Relaxed structures from a DFT study of these cases:
- Mo in place of one Ir atom in the top plane of the Ir(100) surface
- Mo in place of one Ir atom 1.8 Å below the Ir(100) surface
- Mo in place of one Ir atom 3.8 Å below the Ir(100) surface

They can include metastable forms, forms that only their symmetry keeps from distorting, and reference structures, such as a clean host or a free molecule. Many lattices were held, and may come from another functional. Learned potentials proposed many of the starting structures, and made any amorphous part.

A slab (47 Ir and 1 Mo atoms), relaxed in rev-vdW-DF2 with the first 16 atoms held:
48
Lattice="7.7231 0 0 0 7.7231 0 0 0 23.2" pbc="T T F"
Ir 1.931 0 5.5
Ir 5.792 0 5.5
Ir 0 1.931 5.5
Ir 3.862 1.931 5.5
Ir 1.931 3.862 5.5
Ir 5.792 3.862 5.5
Ir 0 5.792 5.5
Ir 3.862 5.792 5.5
Ir 0 0 7.431
Ir 3.862 0 7.431
Ir 1.931 1.931 7.431
Ir 5.792 1.931 7.431
Ir 0 3.862 7.431
Ir 3.862 3.862 7.431
Ir 1.931 5.792 7.431
Ir 5.792 5.792 7.431
Ir 1.931 -0.001 9.358
Ir -0.001 1.931 9.358
Ir 3.862 1.931 9.358
Ir 1.931 3.862 9.358
Ir 5.792 3.865 9.352
Ir 3.865 5.792 9.352
Ir 7.72 5.792 9.352
Ir 5.792 7.72 9.352
Ir 0.002 0.002 11.288
Ir 3.859 0.002 11.288
Ir 1.93 1.931 11.282
Ir 5.792 1.931 11.252
Ir 0.002 3.86 11.288
Ir 3.859 3.86 11.288
Ir 1.931 5.793 11.252
Ir 5.792 5.792 11.293
Ir 5.791 0.008 13.218
Ir 5.792 3.853 13.219
Ir 0.008 5.792 13.218
Ir 3.853 5.792 13.219
Ir 1.93 0.022 13.269
Ir 0.02 1.931 13.269
Ir 3.839 1.931 13.269
Ir 1.93 3.84 13.269
Mo 1.929 1.931 15.092
Ir 5.791 1.931 15.065
Ir 3.868 3.869 15.06
Ir 7.715 3.869 15.06
Ir 1.93 5.793 15.065
Ir 5.792 5.792 15.063
Ir 3.868 7.716 15.06
Ir 7.715 7.716 15.06

A slab (47 Ir and 1 Mo atoms), relaxed in rev-vdW-DF2 with the first 16 atoms held:
48
Lattice="7.7231 0 0 0 7.7231 0 0 0 23.2" pbc="T T F"
Ir 1.931 0 5.5
Ir 5.792 0 5.5
Ir 0 1.931 5.5
Ir 3.862 1.931 5.5
Ir 1.931 3.862 5.5
Ir 5.792 3.862 5.5
Ir 0 5.792 5.5
Ir 3.862 5.792 5.5
Ir 0 0 7.431
Ir 3.862 0 7.431
Ir 1.931 1.931 7.431
Ir 5.792 1.931 7.431
Ir 0 3.862 7.431
Ir 3.862 3.862 7.431
Ir 1.931 5.792 7.431
Ir 5.792 5.792 7.431
Ir 1.931 0 9.333
Ir 5.792 3.862 9.333
Ir 5.792 0 9.354
Ir 0.001 1.932 9.357
Ir 3.86 1.932 9.358
Ir 1.931 3.862 9.36
Ir 0.001 5.791 9.358
Ir 3.86 5.791 9.357
Ir 0.002 0.001 11.285
Ir 3.859 0.001 11.285
Ir 1.93 1.942 11.297
Ir 5.792 1.934 11.285
Ir 0.01 3.862 11.297
Ir 3.851 3.862 11.297
Ir 1.93 5.783 11.297
Ir 5.792 5.79 11.285
Ir 1.93 0.001 13.243
Ir 5.792 0.001 13.206
Ir 0.004 1.937 13.227
Ir 3.856 1.937 13.227
Ir 5.792 3.863 13.243
Ir 0.004 5.788 13.226
Ir 3.856 5.788 13.226
Mo 1.93 3.862 13.3
Ir 3.883 0.001 15.051
Ir 7.701 0.001 15.051
Ir 1.93 1.936 15.061
Ir 5.792 1.911 15.052
Ir 0.004 3.863 15.062
Ir 3.857 3.863 15.062
Ir 1.93 5.789 15.062
Ir 5.792 5.816 15.051

A slab (47 Ir and 1 Mo atoms), relaxed in rev-vdW-DF2 with the first 16 atoms held:
48
Lattice="7.7231 0 0 0 7.7231 0 0 0 23.2" pbc="T T F"
Ir 1.931 0 5.5
Ir 5.792 0 5.5
Ir 0 1.931 5.5
Ir 3.862 1.931 5.5
Ir 1.931 3.862 5.5
Ir 5.792 3.862 5.5
Ir 0 5.792 5.5
Ir 3.862 5.792 5.5
Ir 0 0 7.431
Ir 3.862 0 7.431
Ir 1.931 1.931 7.431
Ir 5.792 1.931 7.431
Ir 0 3.862 7.431
Ir 3.862 3.862 7.431
Ir 1.931 5.792 7.431
Ir 5.792 5.792 7.431
Ir 1.933 0 9.36
Ir 5.79 0 9.36
Ir 0 1.933 9.36
Ir 3.862 1.941 9.373
Ir 1.941 3.862 9.373
Ir 5.782 3.862 9.373
Ir 0 5.79 9.36
Ir 3.861 5.783 9.373
Ir 0 0 11.293
Ir 3.861 0 11.299
Ir 1.934 1.935 11.29
Ir 5.789 1.935 11.29
Ir 0 3.862 11.299
Mo 3.861 3.862 11.273
Ir 1.934 5.789 11.29
Ir 5.789 5.789 11.29
Ir 1.937 0 13.244
Ir 5.786 0 13.244
Ir 0 1.937 13.244
Ir 3.861 1.951 13.232
Ir 1.95 3.862 13.232
Ir 5.773 3.862 13.232
Ir 0 5.787 13.244
Ir 3.861 5.773 13.232
Ir 0 0 15.057
Ir 3.861 0 15.093
Ir 1.929 1.93 15.07
Ir 5.794 1.93 15.07
Ir 0 3.862 15.092
Ir 3.862 3.862 15.068
Ir 1.929 5.794 15.07
Ir 5.794 5.794 15.07
